Relaxed structures: I4/mmm In(101) on Cmcm LaRh(111)

7 cells of In(101) on 2 of LaRh(111), with [1-3-1] along [10-1]; the film is strained by +2.2% and −0.8% in the plane and −1.0% along its normal. The learned potential PET-MAD placed the film on the substrate, for up to three pairs of terminations. DFT then relaxed up to 6 Å on each side of the interface, with the rest of the substrate held and the rest of the film rigid, and the same atoms of each slab alone.

The interface (In35La20Rh20), relaxed in r2SCAN+rVV10:
75
Lattice="5.7027 0 0 -2.7581 11.8605 0 0 0 38.4" pbc="T T F"
La 2.626 1.397 6.887
La 1.247 7.328 6.887
Rh 5.138 1.914 7.173
Rh 3.759 7.844 7.173
La 4.197 4.77 7.519
La 2.818 10.701 7.519
Rh 1.278 4.326 7.708
Rh -0.101 10.256 7.708
Rh 3.119 2.619 9.397
Rh 1.74 8.55 9.397
La 0.304 2.173 9.738
La -1.075 8.104 9.738
La 1.799 5.538 10.197
La 0.42 11.468 10.197
Rh -1.065 5.028 10.369
Rh -2.444 10.958 10.369
Rh 0.55 3.402 12.176
Rh -0.829 9.333 12.176
La 3.401 2.841 12.315
La 2.022 8.772 12.315
La 0.55 0.35 12.931
La -0.829 6.28 12.931
Rh 2.022 5.719 13.07
Rh 0.643 11.649 13.07
Rh 3.534 4.11 14.943
La 0.7 3.548 15.034
La -0.679 9.487 15.046
Rh 2.158 10.042 14.956
La 3.569 1.076 15.719
La 2.196 7.031 15.692
Rh -0.661 6.496 15.831
Rh 0.724 0.536 15.866
Rh 0.912 4.864 17.517
Rh -0.467 10.763 17.599
La 3.743 4.376 17.774
La 2.393 10.268 17.817
La 0.912 1.826 18.517
La -0.415 7.775 18.517
Rh 3.778 1.1 18.735
Rh 2.435 7.076 18.752
In 1.025 5.05 20.169
In -0.371 10.875 20.271
In 3.684 2.747 20.818
In 3.846 5.814 20.949
In 2.611 8.693 20.875
In 2.459 11.834 21.011
In 0.885 2.679 22.068
In -0.062 8.021 22.233
In 0.387 10.865 23.388
In 2.091 5.977 23.538
In -0.692 4.795 23.585
In 0.326 0.35 23.928
In 3.286 2.207 23.897
In 3.204 8.996 23.869
In 2.24 0.429 26.442
In 5.105 2.123 26.442
In 2.267 3.817 26.442
In -0.571 5.512 26.442
In 2.293 7.206 26.442
In -0.545 8.9 26.442
In 2.32 10.595 26.442
In 4.156 0.404 29.042
In 1.318 2.098 29.042
In 4.183 3.792 29.042
In 1.345 5.487 29.042
In -1.493 7.181 29.042
In 1.371 8.876 29.042
In -1.467 10.57 29.042
In 0.376 0.398 31.731
In 3.241 2.093 31.731
In 0.402 3.787 31.731
In 3.267 5.481 31.731
In 0.429 7.176 31.731
In 3.294 8.87 31.731
In 0.456 10.564 31.731

The strained slab of I4/mmm In(101) alone (In35), relaxed in r2SCAN+rVV10:
35
Lattice="5.7027 0 0 -2.7581 11.8605 0 0 0 24" pbc="T T F"
In 3.914 0.75 6.611
In 1.078 2.445 6.608
In 3.945 4.141 6.61
In 1.107 5.833 6.611
In -1.732 7.529 6.609
In 1.13 9.222 6.609
In -1.709 10.918 6.61
In 0.186 0.791 9.339
In 3.051 2.484 9.338
In 0.215 4.178 9.34
In 3.081 5.873 9.339
In 0.242 7.567 9.339
In 3.105 9.262 9.339
In 0.266 10.954 9.34
In 2.122 0.786 11.99
In 4.987 2.481 11.99
In 2.149 4.175 11.99
In -0.689 5.869 11.99
In 2.175 7.564 11.99
In -0.662 9.258 11.99
In 2.202 10.953 11.99
In 4.038 0.761 14.589
In 1.2 2.456 14.589
In 4.065 4.15 14.589
In 1.227 5.845 14.589
In -1.611 7.539 14.589
In 1.254 9.233 14.589
In -1.584 10.928 14.589
In 0.258 0.756 17.279
In 3.123 2.45 17.279
In 0.285 4.145 17.279
In 3.149 5.839 17.279
In 0.311 7.534 17.279
In 3.176 9.228 17.279
In 0.338 10.922 17.279
